Relaxed structures from a DFT study of O on N's site next to a vacancy of N in AlN (P63mc)

They can include metastable forms and reference structures, such as a clean host or a free molecule. Learned potentials proposed many of the starting structures, and made any amorphous part.

A periodic cell (Al150N148O, charge -1, net moment 1 μB), relaxed in HSE06:
299
Lattice="15.5237 0 0 -7.7618 13.4439 0 0 0 14.9044" pbc="T T T"
Al 0.001 1.796 0.002
Al 3.106 1.805 0.007
Al 6.206 1.799 0.006
Al 9.312 1.793 0.004
Al 12.419 1.792 0.004
Al -1.545 4.482 0.002
Al 1.561 4.498 0.003
Al 10.865 4.482 0.004
Al -3.094 7.168 0.006
Al 0.038 7.159 0.006
Al 9.307 7.169 0.006
Al -1.536 9.849 0.005
Al 1.581 9.831 0.006
Al 4.646 9.843 0.004
Al -4.654 9.856 0.006
Al 7.751 9.851 0.007
Al -6.209 12.547 0.006
Al -3.101 12.546 0.006
Al 0.007 12.539 0.006
Al 3.108 12.54 0.002
Al 6.207 12.545 0.002
N -0.007 1.781 1.899
N 3.108 1.805 1.908
N 6.205 1.81 1.905
N 9.31 1.797 1.901
N 12.415 1.795 1.902
N 1.518 4.431 1.895
N -1.558 4.478 1.901
N 4.636 4.542 1.891
N 7.753 4.486 1.897
N 10.86 4.482 1.901
N 0.076 7.144 1.911
N -3.089 7.165 1.903
N 6.146 7.157 1.891
N 9.297 7.165 1.905
N -1.525 9.843 1.905
N 1.613 9.805 1.911
N 7.752 9.849 1.908
N -4.652 9.853 1.904
N 4.684 9.914 1.895
N -6.206 12.546 1.904
N -3.097 12.545 1.904
N 0.012 12.536 1.903
N 3.105 12.554 1.901
N 6.215 12.559 1.899
Al 4.278 6.493 2.224
Al 1.554 0.903 2.482
Al 4.656 0.904 2.483
Al 7.758 0.898 2.481
Al 10.86 0.899 2.486
Al 13.969 0.898 2.486
Al -0.013 3.57 2.49
Al 3.108 3.628 2.483
Al 6.176 3.632 2.473
Al 9.302 3.592 2.482
Al 12.414 3.589 2.486
Al 1.671 6.217 2.534
Al -1.516 6.271 2.485
Al 7.704 6.279 2.473
Al 10.863 6.276 2.481
Al 0.045 8.937 2.493
Al 3.214 8.888 2.535
Al 6.173 8.938 2.483
Al -3.091 8.958 2.485
Al 9.307 8.959 2.483
Al -4.654 11.649 2.486
Al -1.542 11.642 2.485
Al 1.573 11.62 2.485
Al 7.757 11.646 2.482
Al 4.663 11.67 2.49
N 1.551 0.897 4.384
N 4.656 0.898 4.384
N 7.759 0.901 4.381
N 10.863 0.9 4.385
N 13.968 0.898 4.386
N -0.013 3.569 4.39
N 3.108 3.6 4.396
N 6.204 3.594 4.382
N 9.309 3.588 4.383
N 12.413 3.586 4.385
N -1.565 6.274 4.383
N 7.752 6.274 4.381
N 10.861 6.274 4.381
N -3.106 8.963 4.383
N 0 8.963 4.393
N 6.198 8.952 4.396
N 9.312 8.962 4.384
N -4.657 11.651 4.384
N -1.554 11.652 4.384
N 1.546 11.662 4.383
N 4.664 11.671 4.39
N 7.76 11.652 4.384
N 1.488 6.239 4.454
N 3.102 9.036 4.455
O 4.752 6.219 4.684
Al 3.112 7.166 4.789
Al -0.005 1.787 4.973
Al 3.103 1.795 4.965
Al 6.209 1.795 4.962
Al 9.312 1.795 4.968
Al 12.416 1.794 4.97
Al 4.664 4.44 5.011
Al -1.555 4.483 4.969
Al 1.532 4.467 4.99
Al 7.76 4.482 4.967
Al 10.863 4.482 4.967
Al -3.11 7.169 4.965
Al -0.019 7.169 4.989
Al 6.248 7.184 5.011
Al 9.312 7.169 4.962
Al -4.658 9.858 4.968
Al -1.552 9.858 4.967
Al 1.543 9.876 4.989
Al 4.659 9.883 4.991
Al 7.759 9.859 4.965
Al -6.21 12.548 4.967
Al -3.105 12.548 4.968
Al 3.102 12.549 4.969
Al -0.002 12.552 4.965
Al 6.212 12.554 4.973
N 3.111 7.166 6.798
N -0.002 1.788 6.871
N 3.104 1.784 6.864
N 6.211 1.79 6.863
N 9.312 1.794 6.867
N 12.417 1.793 6.87
N -1.557 4.481 6.868
N 1.548 4.462 6.881
N 4.659 4.457 6.892
N 7.762 4.481 6.865
N 10.864 4.482 6.867
N -3.109 7.171 6.866
N -0.017 7.178 6.882
N 6.231 7.181 6.892
N 9.317 7.17 6.863
N -4.657 9.859 6.867
N -1.56 9.863 6.867
N 1.537 9.869 6.883
N 4.671 9.872 6.882
N 7.768 9.864 6.864
N -6.208 12.547 6.866
N -3.105 12.547 6.867
N -0.003 12.551 6.866
N 3.103 12.551 6.868
N 6.212 12.552 6.871
Al 1.563 6.281 7.405
Al 4.648 6.279 7.415
Al 3.104 8.95 7.405
Al 1.551 0.894 7.454
Al 4.658 0.895 7.452
Al 7.761 0.895 7.454
Al 10.865 0.897 7.455
Al 13.97 0.897 7.458
Al -0.006 3.581 7.457
Al 3.099 3.573 7.459
Al 6.216 3.577 7.461
Al 9.314 3.585 7.455
Al 12.417 3.586 7.455
Al -1.557 6.273 7.456
Al 7.772 6.271 7.461
Al 10.867 6.275 7.454
Al -3.106 8.962 7.454
Al -0.008 8.967 7.456
Al 6.217 8.974 7.459
Al 9.315 8.962 7.452
Al -4.657 11.651 7.454
Al -1.553 11.652 7.454
Al 1.55 11.656 7.457
Al 4.657 11.659 7.457
Al 7.763 11.653 7.454
N 3.102 3.574 9.346
N 1.552 6.273 9.318
N 4.661 6.272 9.322
N -0.007 8.966 9.348
N 3.105 8.963 9.318
N 6.217 8.97 9.346
N 1.552 0.894 9.352
N 4.658 0.895 9.351
N 7.762 0.895 9.353
N 10.865 0.898 9.353
N 13.97 0.897 9.355
N -0.008 3.581 9.351
N 6.219 3.578 9.35
N 9.316 3.584 9.353
N 12.416 3.585 9.353
N -1.559 6.27 9.351
N 7.773 6.269 9.35
N 10.868 6.274 9.353
N -3.105 8.962 9.353
N 9.316 8.962 9.351
N -4.656 11.651 9.353
N -1.552 11.652 9.353
N 1.552 11.658 9.351
N 4.657 11.66 9.351
N 7.764 11.653 9.352
Al 0 1.792 9.941
Al 3.105 1.789 9.941
Al 6.21 1.79 9.943
Al 9.313 1.792 9.941
Al 12.418 1.793 9.941
Al -1.554 4.481 9.941
Al 1.551 4.483 9.915
Al 4.657 4.477 9.91
Al 7.764 4.48 9.942
Al 10.866 4.482 9.941
Al -3.103 7.169 9.943
Al 0.002 7.169 9.915
Al 3.104 7.17 9.898
Al 6.213 7.172 9.91
Al 9.317 7.17 9.943
Al -4.656 9.858 9.941
Al -1.552 9.858 9.942
Al 1.554 9.857 9.915
Al 4.655 9.859 9.915
Al 7.764 9.86 9.941
Al -6.209 12.547 9.942
Al -3.104 12.547 9.941
Al 0.001 12.547 9.943
Al 3.104 12.549 9.941
Al 6.21 12.548 9.941
N 0.001 1.791 11.837
N 3.105 1.787 11.835
N 6.21 1.789 11.839
N 9.313 1.792 11.839
N 12.418 1.793 11.838
N -1.553 4.482 11.837
N 1.552 4.475 11.808
N 4.657 4.467 11.797
N 7.761 4.481 11.837
N 10.866 4.482 11.839
N -3.103 7.169 11.841
N -0.003 7.172 11.809
N 3.106 7.169 11.786
N 6.222 7.177 11.797
N 9.318 7.171 11.838
N -4.655 9.858 11.839
N -1.551 9.858 11.839
N 1.549 9.86 11.809
N 4.662 9.862 11.808
N 7.767 9.861 11.835
N -6.208 12.547 11.84
N -3.103 12.546 11.839
N 0.002 12.546 11.841
N 3.104 12.547 11.837
N 6.211 12.548 11.837
Al 1.554 0.897 12.428
Al 4.657 0.896 12.428
Al 7.761 0.894 12.429
Al 10.866 0.894 12.426
Al 13.972 0.896 12.425
Al 0.006 3.588 12.42
Al 3.105 3.589 12.409
Al 6.202 3.588 12.42
Al 9.311 3.586 12.426
Al 12.42 3.586 12.426
Al -1.542 6.277 12.425
Al 1.555 6.273 12.383
Al 4.666 6.268 12.356
Al 7.756 6.278 12.42
Al 10.868 6.275 12.429
Al -3.101 8.962 12.428
Al 0.009 8.957 12.416
Al 3.107 8.96 12.383
Al 6.206 8.96 12.409
Al 9.314 8.963 12.428
Al -1.55 11.648 12.428
Al 1.555 11.64 12.425
Al 4.657 11.644 12.42
Al 7.762 11.65 12.428
Al -4.656 11.65 12.427
N 4.697 6.25 14.209
N 1.555 0.896 14.325
N 4.656 0.895 14.325
N 7.76 0.892 14.327
N 10.865 0.895 14.323
N 13.971 0.896 14.32
N 0.003 3.584 14.314
N 3.104 3.586 14.305
N 6.205 3.583 14.316
N 9.311 3.586 14.323
N 12.419 3.587 14.323
N -1.541 6.277 14.326
N 1.544 6.265 14.254
N 7.761 6.278 14.316
N 10.869 6.277 14.327
N -3.099 8.962 14.325
N 0.011 8.956 14.317
N 3.108 8.974 14.254
N 6.208 8.962 14.305
N 9.315 8.964 14.325
N -4.655 11.65 14.324
N -1.55 11.646 14.325
N 1.555 11.639 14.326
N 4.659 11.649 14.314
N 7.763 11.649 14.325
Al 4.647 4.507 14.898
Al 7.752 4.487 14.903
Al 3.131 7.154 14.873
Al 6.182 7.165 14.897

A periodic cell (Al150N148O, charge +2), relaxed in DD-r2SCAN (23.6% exact exchange):
299
Lattice="15.468 0 0 -7.734 13.3956 0 0 0 14.8518" pbc="T T T"
Al 0.001 1.785 0.002
Al 3.093 1.785 0.001
Al 6.186 1.786 0
Al 9.279 1.787 0
Al 12.374 1.786 0.002
Al -1.548 4.465 0.004
Al 1.546 4.463 0.014
Al 4.639 4.465 0.003
Al 7.733 4.465 0
Al 10.826 4.466 0
Al -3.096 7.145 0.002
Al -0.003 7.144 0.016
Al 3.094 7.145 0.022
Al 6.187 7.144 0.004
Al 9.28 7.145 0
Al -4.641 9.825 0
Al -1.55 9.825 0.004
Al 1.546 9.824 0.015
Al 4.641 9.824 0.014
Al 7.736 9.825 0.003
Al -6.186 12.503 0
Al -3.095 12.503 -0.001
Al -0.003 12.504 0.003
Al 3.093 12.505 0.006
Al 6.19 12.504 0.003
N 0 1.787 1.892
N 3.093 1.788 1.892
N 6.186 1.786 1.89
N 9.28 1.786 1.89
N 12.374 1.786 1.891
N -1.546 4.466 1.894
N 1.546 4.468 1.903
N 4.638 4.467 1.894
N 7.732 4.466 1.89
N 10.827 4.465 1.89
N -3.093 7.144 1.892
N 0.001 7.144 1.905
N 3.091 7.146 1.912
N 6.184 7.144 1.895
N 9.28 7.145 1.89
N -4.64 9.823 1.89
N -1.546 9.822 1.894
N 1.548 9.821 1.906
N 4.637 9.822 1.904
N 7.732 9.823 1.893
N -6.188 12.503 1.89
N -3.094 12.503 1.89
N 0 12.502 1.893
N 3.093 12.501 1.896
N 6.186 12.502 1.893
Al 1.547 0.892 2.474
Al 4.64 0.892 2.473
Al 7.733 0.895 2.474
Al 10.826 0.896 2.474
Al 13.92 0.894 2.475
Al -0.003 3.569 2.478
Al 3.095 3.569 2.478
Al 6.189 3.571 2.473
Al 9.28 3.572 2.473
Al 12.371 3.571 2.473
Al -1.553 6.249 2.479
Al 1.543 6.248 2.487
Al 4.644 6.248 2.481
Al 7.736 6.25 2.473
Al 10.825 6.25 2.473
Al -3.097 8.93 2.475
Al -0.005 8.932 2.481
Al 3.094 8.933 2.488
Al 6.191 8.93 2.477
Al 9.282 8.93 2.474
Al -4.641 11.61 2.473
Al -1.549 11.611 2.475
Al 1.545 11.615 2.477
Al 4.641 11.614 2.478
Al 7.735 11.61 2.475
N 1.546 0.893 4.367
N 4.64 0.893 4.366
N 7.733 0.893 4.366
N 10.827 0.893 4.366
N 13.92 0.893 4.367
N -0.001 3.571 4.373
N 3.093 3.572 4.374
N 6.187 3.572 4.366
N 9.28 3.572 4.364
N 12.373 3.572 4.365
N 1.544 6.249 4.392
N -1.549 6.251 4.374
N 4.64 6.251 4.379
N 7.734 6.251 4.366
N 10.826 6.251 4.365
N -3.094 8.93 4.368
N -0.002 8.929 4.38
N 3.093 8.929 4.399
N 6.188 8.93 4.374
N 9.281 8.93 4.366
N -4.641 11.609 4.366
N -1.547 11.609 4.368
N 1.546 11.61 4.373
N 4.64 11.61 4.374
N 7.734 11.61 4.368
Al -0.001 1.781 4.947
Al 3.094 1.78 4.947
Al 6.187 1.785 4.946
Al 9.28 1.788 4.946
Al 12.373 1.786 4.946
Al -1.553 4.461 4.946
Al 1.545 4.451 4.945
Al 4.645 4.457 4.947
Al 7.736 4.463 4.946
Al 10.825 4.464 4.946
Al -3.101 7.145 4.947
Al -0.013 7.144 4.944
Al 3.098 7.135 4.932
Al 6.195 7.143 4.947
Al 9.281 7.144 4.946
Al -4.642 9.825 4.947
Al -1.556 9.828 4.948
Al 1.536 9.833 4.936
Al 4.653 9.831 4.938
Al 7.74 9.826 4.947
Al -6.186 12.502 4.947
Al -3.096 12.503 4.947
Al -0.005 12.508 4.947
Al 3.093 12.509 4.947
Al 6.191 12.506 4.948
N 0 1.786 6.842
N 3.093 1.787 6.842
N 6.186 1.786 6.84
N 9.28 1.785 6.84
N 12.374 1.785 6.84
N -1.549 4.463 6.841
N 4.64 4.466 6.843
N 7.733 4.465 6.839
N 10.826 4.465 6.839
N -3.094 7.144 6.842
N 6.185 7.144 6.843
N 9.279 7.145 6.84
N -4.64 9.824 6.84
N -1.546 9.822 6.844
N 7.733 9.823 6.843
N -6.187 12.503 6.841
N -3.093 12.502 6.841
N 0.001 12.501 6.843
N 3.093 12.502 6.842
N 6.186 12.501 6.843
N 1.546 4.468 6.86
N 0.001 7.141 6.86
N 3.086 7.138 6.875
N 1.545 9.823 6.856
N 4.639 9.821 6.859
Al 1.533 6.241 7.338
Al 3.092 8.935 7.295
Al 1.547 0.89 7.422
Al 4.642 0.891 7.421
Al 7.734 0.896 7.421
Al 10.826 0.898 7.421
Al 13.919 0.894 7.42
Al -0.013 3.563 7.416
Al 3.102 3.563 7.416
Al 6.193 3.568 7.421
Al 9.28 3.571 7.421
Al 12.367 3.569 7.421
Al -1.563 6.242 7.415
Al 4.659 6.24 7.414
Al 7.74 6.247 7.42
Al 10.823 6.248 7.421
Al -3.099 8.93 7.42
Al -0.013 8.933 7.412
Al 6.201 8.925 7.417
Al 9.284 8.929 7.42
Al -4.64 11.61 7.422
Al -1.55 11.613 7.421
Al 1.547 11.625 7.417
Al 4.641 11.624 7.417
Al 7.737 11.611 7.422
N 1.546 0.899 9.315
N 4.641 0.896 9.314
N 7.736 0.891 9.314
N 10.826 0.89 9.314
N 13.919 0.897 9.313
N 0.002 3.589 9.312
N 3.09 3.591 9.311
N 6.182 3.579 9.314
N 9.279 3.572 9.313
N 12.373 3.572 9.313
N -1.533 6.245 9.311
N 10.829 6.249 9.313
O 1.548 6.263 9.299
N 4.615 6.267 9.309
N 7.727 6.251 9.313
N -3.087 8.925 9.314
N 0.02 8.911 9.309
N 6.181 8.925 9.312
N 9.281 8.928 9.313
N -4.639 11.609 9.314
N -1.54 11.605 9.315
N 1.558 11.596 9.312
N 4.632 11.605 9.312
N 7.731 11.609 9.316
Al -0.002 1.782 9.9
Al 3.097 1.78 9.899
Al 6.188 1.787 9.9
Al 9.28 1.789 9.901
Al 12.37 1.788 9.901
Al 1.546 4.398 9.917
Al -1.56 4.457 9.906
Al 4.645 4.461 9.906
Al 7.736 4.463 9.901
Al 10.824 4.463 9.901
Al -3.103 7.142 9.901
Al 6.196 7.14 9.905
Al 9.281 7.142 9.9
Al -0.058 7.164 9.92
Al 3.128 7.179 9.898
Al -4.64 9.824 9.899
Al -1.561 9.83 9.903
Al 7.751 9.827 9.902
Al 1.492 9.856 9.925
Al 4.726 9.872 9.93
Al -6.184 12.504 9.9
Al -3.094 12.504 9.899
Al -0.006 12.511 9.903
Al 3.093 12.514 9.909
Al 6.198 12.514 9.902
N 0.001 1.793 11.787
N 3.092 1.794 11.787
N 6.186 1.788 11.789
N 9.28 1.786 11.79
N 12.374 1.786 11.79
N -1.546 4.466 11.79
N 1.547 4.486 11.773
N 4.636 4.473 11.788
N 7.731 4.466 11.789
N 10.827 4.465 11.79
N -3.088 7.143 11.788
N 0.013 7.137 11.775
N 6.179 7.145 11.788
N 9.279 7.144 11.789
N 3.074 7.154 11.753
N -4.639 9.823 11.788
N -1.538 9.818 11.787
N 1.554 9.819 11.782
N 4.631 9.817 11.782
N 7.729 9.822 11.789
N -6.188 12.504 11.789
N -3.092 12.503 11.788
N 0.004 12.499 11.789
N 3.093 12.501 11.792
N 6.184 12.501 11.789
Al 1.547 0.893 12.377
Al 4.641 0.894 12.376
Al 7.733 0.896 12.378
Al 10.826 0.899 12.38
Al 13.92 0.896 12.379
Al -0.007 3.572 12.383
Al 3.098 3.572 12.383
Al 6.189 3.572 12.379
Al 9.28 3.572 12.377
Al 12.37 3.571 12.38
Al -1.554 6.245 12.384
Al 4.643 6.249 12.38
Al 7.736 6.249 12.379
Al 10.826 6.25 12.377
Al 1.542 6.252 12.403
Al -3.096 8.929 12.378
Al -0.005 8.929 12.39
Al 3.091 8.935 12.393
Al 6.196 8.925 12.388
Al 9.283 8.93 12.378
Al -4.64 11.61 12.376
Al -1.548 11.611 12.379
Al 1.547 11.622 12.388
Al 4.639 11.622 12.388
Al 7.736 11.611 12.379
N 1.546 0.895 14.265
N 4.639 0.894 14.265
N 7.733 0.892 14.266
N 10.827 0.891 14.268
N 13.922 0.893 14.266
N 0.004 3.577 14.267
N 3.089 3.577 14.266
N 6.183 3.575 14.266
N 9.279 3.573 14.266
N 12.376 3.573 14.268
N -1.541 6.254 14.268
N 1.549 6.255 14.275
N 4.63 6.258 14.264
N 7.729 6.253 14.266
N 10.828 6.252 14.265
N -3.091 8.93 14.266
N 0.004 8.927 14.269
N 3.092 8.927 14.27
N 6.182 8.932 14.269
N 9.279 8.931 14.266
N -4.641 11.61 14.265
N -1.546 11.607 14.266
N 1.547 11.604 14.271
N 4.639 11.605 14.27
N 7.733 11.61 14.266

A periodic cell (Al150N148O, charge +1, net moment 1 μB), relaxed in DD-r2SCAN (23.6% exact exchange):
299
Lattice="15.468 0 0 -7.734 13.3956 0 0 0 14.8518" pbc="T T T"
Al 6.186 1.786 0.001
Al 9.279 1.786 0.001
Al 12.372 1.786 -0.001
Al 1.543 4.463 0.002
Al 4.637 4.46 0.008
Al 7.733 4.462 0.005
Al 10.825 4.464 -0.001
Al -0.005 7.143 0.001
Al 3.085 7.141 0.014
Al 6.183 7.142 0
Al 1.54 9.824 0.008
Al 4.635 9.823 0
Al 7.729 9.821 0.004
Al -0.001 12.503 0.001
Al 3.089 12.504 0.005
N 0 1.787 1.889
N 3.095 1.788 1.89
N 6.189 1.788 1.892
N 9.281 1.787 1.893
N 12.373 1.786 1.891
N -1.548 4.466 1.89
N 1.546 4.466 1.893
N 4.641 4.467 1.899
N 7.734 4.467 1.896
N 10.826 4.465 1.891
N -3.094 7.145 1.889
N -0.001 7.145 1.893
N 3.093 7.145 1.904
N 6.187 7.147 1.895
N 9.281 7.144 1.89
N -4.637 9.825 1.883
N -1.545 9.825 1.89
N 1.548 9.825 1.899
N 4.642 9.823 1.895
N 7.737 9.826 1.905
N -6.185 12.506 1.883
N -3.091 12.505 1.888
N 0.002 12.504 1.892
N 3.094 12.503 1.896
N 6.187 12.504 1.89
Al 1.549 0.899 2.468
Al 4.643 0.896 2.472
Al 7.735 0.894 2.476
Al 10.827 0.894 2.477
Al 13.92 0.898 2.471
Al -0.001 3.574 2.474
Al 3.093 3.574 2.476
Al 6.188 3.572 2.479
Al 9.281 3.572 2.477
Al 12.374 3.573 2.473
Al 10.831 6.249 2.471
Al -1.546 6.251 2.474
Al 1.544 6.251 2.479
Al 4.641 6.252 2.481
Al 7.733 6.251 2.474
Al -3.088 8.93 2.468
Al 0.001 8.93 2.476
Al 3.093 8.932 2.481
Al 6.182 8.929 2.467
Al 9.295 8.926 2.456
Al -4.635 11.613 2.463
Al -1.544 11.611 2.472
Al 1.546 11.612 2.479
Al 4.639 11.61 2.474
Al 7.737 11.625 2.456
N 1.551 0.899 4.362
N 4.644 0.897 4.364
N 7.736 0.895 4.368
N 10.829 0.892 4.37
N 13.922 0.895 4.365
N 0.001 3.574 4.366
N 3.097 3.578 4.368
N 6.19 3.577 4.371
N 9.28 3.576 4.37
N 12.374 3.573 4.366
N -1.546 6.252 4.366
N 1.549 6.254 4.37
N 4.65 6.262 4.378
N 7.732 6.259 4.371
N 10.829 6.253 4.365
N -3.087 8.932 4.362
N 0.006 8.931 4.368
N 3.106 8.935 4.378
N 6.204 8.941 4.377
N 9.296 8.93 4.358
N -4.635 11.614 4.357
N -1.542 11.612 4.364
N 1.552 11.611 4.371
N 4.645 11.606 4.371
N 7.741 11.624 4.358
Al 7.76 9.839 4.822
Al 0.002 1.79 4.946
Al 3.099 1.793 4.946
Al 12.374 1.789 4.948
Al -1.547 4.466 4.949
Al 10.829 4.465 4.948
Al -3.09 7.145 4.946
Al 9.285 7.139 4.937
Al -4.622 9.832 4.933
Al -1.539 9.827 4.946
Al -6.172 12.516 4.933
Al -3.085 12.509 4.944
Al 6.183 12.51 4.937
Al 6.191 1.79 4.95
Al 9.282 1.788 4.952
Al 1.547 4.467 4.951
Al 4.644 4.469 4.952
Al 7.735 4.469 4.954
Al 0.001 7.145 4.951
Al 3.094 7.145 4.953
Al 6.192 7.153 4.956
Al 1.551 9.826 4.952
Al 4.649 9.825 4.956
Al 0.004 12.505 4.95
Al 3.096 12.503 4.954
O 7.822 9.875 6.71
N 0.001 1.781 6.839
N 3.098 1.79 6.838
N 6.191 1.793 6.842
N 9.284 1.789 6.845
N 12.376 1.783 6.84
N -1.549 4.465 6.84
N 1.547 4.466 6.842
N 4.646 4.478 6.843
N 10.825 4.47 6.84
N -3.098 7.149 6.839
N 0 7.145 6.842
N 3.097 7.147 6.844
N 9.27 7.16 6.833
N -4.64 9.833 6.828
N -1.542 9.827 6.838
N 1.56 9.823 6.843
N -6.18 12.499 6.828
N -3.087 12.507 6.836
N 0.007 12.504 6.842
N 6.194 12.486 6.833
N 7.733 4.484 6.851
N 6.201 7.193 6.867
N 4.688 9.813 6.866
N 3.108 12.493 6.85
Al 1.554 0.903 7.421
Al 4.646 0.899 7.424
Al 7.736 0.895 7.427
Al 10.829 0.891 7.427
Al 13.92 0.896 7.422
Al -0.001 3.573 7.424
Al 3.096 3.578 7.425
Al 6.188 3.577 7.429
Al 9.279 3.576 7.427
Al 12.373 3.572 7.424
Al -1.548 6.251 7.424
Al 1.545 6.251 7.427
Al 4.639 6.261 7.429
Al 7.729 6.264 7.443
Al 10.829 6.251 7.422
Al -3.082 8.933 7.421
Al 0.005 8.931 7.424
Al 3.101 8.926 7.429
Al 9.336 8.913 7.417
Al -4.624 11.62 7.422
Al -1.54 11.613 7.424
Al 1.551 11.609 7.429
Al 4.648 11.6 7.443
Al 7.746 11.668 7.417
Al 6.242 8.963 7.473
N 1.545 0.888 9.31
N 4.641 0.895 9.315
N 7.734 0.894 9.317
N 10.83 0.881 9.318
N 13.917 0.878 9.312
N -0.007 3.566 9.314
N 3.087 3.568 9.315
N 6.184 3.576 9.319
N 9.271 3.582 9.318
N 12.368 3.569 9.315
N -1.556 6.25 9.314
N 1.538 6.247 9.318
N 4.62 6.238 9.316
N 7.695 6.293 9.334
N 10.812 6.256 9.312
N -3.099 8.933 9.31
N -0.008 8.929 9.315
N 3.071 8.921 9.316
N 9.284 8.937 9.285
N -4.638 11.612 9.309
N -1.546 11.611 9.315
N 1.548 11.606 9.319
N 4.656 11.557 9.334
N 7.74 11.611 9.285
Al 7.712 9.812 9.815
Al -0.004 1.781 9.898
Al 3.092 1.784 9.9
Al 6.188 1.787 9.902
Al 9.28 1.787 9.901
Al 12.372 1.783 9.901
Al -1.552 4.463 9.9
Al 1.54 4.46 9.901
Al 4.631 4.452 9.907
Al 7.722 4.475 9.908
Al 10.823 4.466 9.901
Al -3.1 7.145 9.898
Al -0.009 7.142 9.901
Al 3.079 7.137 9.91
Al 9.27 7.147 9.905
Al -4.634 9.833 9.901
Al -1.55 9.825 9.9
Al 1.53 9.823 9.906
Al -6.177 12.505 9.901
Al -3.088 12.507 9.9
Al 0.001 12.504 9.902
Al 3.095 12.489 9.908
Al 6.184 12.493 9.905
Al 6.118 7.142 9.96
Al 4.603 9.766 9.96
N 7.701 9.806 11.724
N -0.004 1.781 11.788
N 3.088 1.78 11.79
N 6.185 1.786 11.792
N 9.279 1.786 11.791
N 12.373 1.783 11.791
N -1.551 4.463 11.79
N 1.541 4.461 11.792
N 4.633 4.46 11.796
N 7.73 4.465 11.794
N 10.824 4.466 11.791
N -3.101 7.145 11.788
N -0.007 7.143 11.792
N 3.086 7.141 11.8
N 6.176 7.123 11.832
N 9.273 7.146 11.789
N -4.654 9.822 11.785
N -1.555 9.823 11.79
N 1.538 9.821 11.796
N 4.616 9.825 11.832
N -6.196 12.493 11.785
N -3.098 12.501 11.789
N -0.002 12.502 11.792
N 3.091 12.501 11.794
N 6.183 12.496 11.789
Al 1.541 0.889 12.374
Al 4.638 0.892 12.376
Al 7.732 0.893 12.377
Al 10.824 0.893 12.377
Al 13.919 0.892 12.376
Al -0.006 3.569 12.375
Al 3.086 3.566 12.379
Al 6.183 3.57 12.381
Al 9.278 3.57 12.377
Al 12.371 3.571 12.376
Al -1.553 6.249 12.375
Al 1.536 6.246 12.381
Al 4.62 6.237 12.4
Al 7.734 6.242 12.39
Al 10.824 6.251 12.376
Al -3.1 8.929 12.374
Al -0.01 8.928 12.379
Al 3.071 8.922 12.4
Al 6.168 8.92 12.373
Al 9.264 8.93 12.362
Al -4.643 11.609 12.374
Al -1.549 11.609 12.376
Al 1.542 11.608 12.381
Al 4.632 11.616 12.39
Al 7.724 11.596 12.362
N 1.544 0.891 14.264
N 4.639 0.893 14.266
N 7.733 0.893 14.268
N 10.825 0.892 14.268
N 13.919 0.891 14.266
N -0.003 3.57 14.266
N 3.09 3.571 14.27
N 6.184 3.573 14.271
N 9.278 3.572 14.268
N 12.371 3.571 14.266
N 1.542 6.25 14.271
N 4.632 6.248 14.283
N 7.733 6.249 14.276
N -1.551 6.251 14.266
N 10.824 6.252 14.266
N -3.098 8.93 14.264
N -0.004 8.93 14.27
N 3.086 8.926 14.283
N 6.186 8.931 14.268
N 9.27 8.934 14.257
N -4.642 11.61 14.263
N -1.548 11.61 14.266
N 1.545 11.608 14.271
N 4.637 11.611 14.276
N 7.731 11.6 14.257
Al -0.002 1.786 14.849
Al -3.096 7.144 14.849
Al 9.279 7.144 14.848
Al -4.643 9.824 14.841
Al -6.189 12.502 14.841
Al -3.093 12.504 14.848
Al 6.185 12.503 14.848
Al 3.092 1.785 14.85
Al -1.55 4.464 14.85
Al -1.55 9.824 14.85
